Relaxed structures: Fm-3m Pt(100) on Cmcm ZrSi(010)

2 cells of Pt(100) on 1 of ZrSi(010), with [010] along [001]; the film is strained by −4.4% and −4.7% in the plane and +6.1% along its normal. The learned potential PET-MAD placed the film on the substrate, for up to three pairs of terminations. DFT then relaxed up to 6 Å on each side of the interface, with the rest of the substrate held and the rest of the film rigid, and the same atoms of each slab alone.

The interface (Pt12Si6Zr6), relaxed in r2SCAN+rVV10:
24
Lattice="3.7506 0 0 0 3.7628 0 0 0 38.4" pbc="T T F"
Si 0.936 3.761 6.587
Zr 2.811 1.88 7.099
Zr 0.937 3.762 9.284
Si 2.812 1.882 9.886
Si 0.938 1.881 11.447
Zr 2.813 0 12.119
Zr 0.938 1.881 14.197
Si 2.813 0 14.869
Si 0.938 0.001 16.412
Zr 2.813 1.883 17.102
Zr 0.939 0.003 19.152
Si 2.814 1.885 19.847
Pt 2.814 0.004 21.412
Pt 0.939 1.885 21.416
Pt 0.939 0.005 23.589
Pt 2.814 1.887 23.553
Pt 2.814 0.006 25.65
Pt 0.939 1.887 25.648
Pt 0.938 0.006 27.721
Pt 2.814 1.887 27.721
Pt 2.811 0.004 29.803
Pt 0.936 1.885 29.803
Pt 0.933 0.003 31.841
Pt 2.808 1.884 31.841

The strained slab of Fm-3m Pt(100) alone (Pt12), relaxed in r2SCAN+rVV10:
12
Lattice="3.7506 0 0 0 3.7628 0 0 0 24" pbc="T T F"
Pt 2.813 0.014 6.83
Pt 0.938 1.895 6.83
Pt 0.939 0.013 8.88
Pt 2.814 1.894 8.879
Pt 2.816 0.012 10.959
Pt 0.941 1.894 10.96
Pt 0.942 0.011 13.034
Pt 2.817 1.893 13.034
Pt 2.814 0.009 15.116
Pt 0.939 1.89 15.116
Pt 0.936 0.008 17.155
Pt 2.811 1.889 17.155
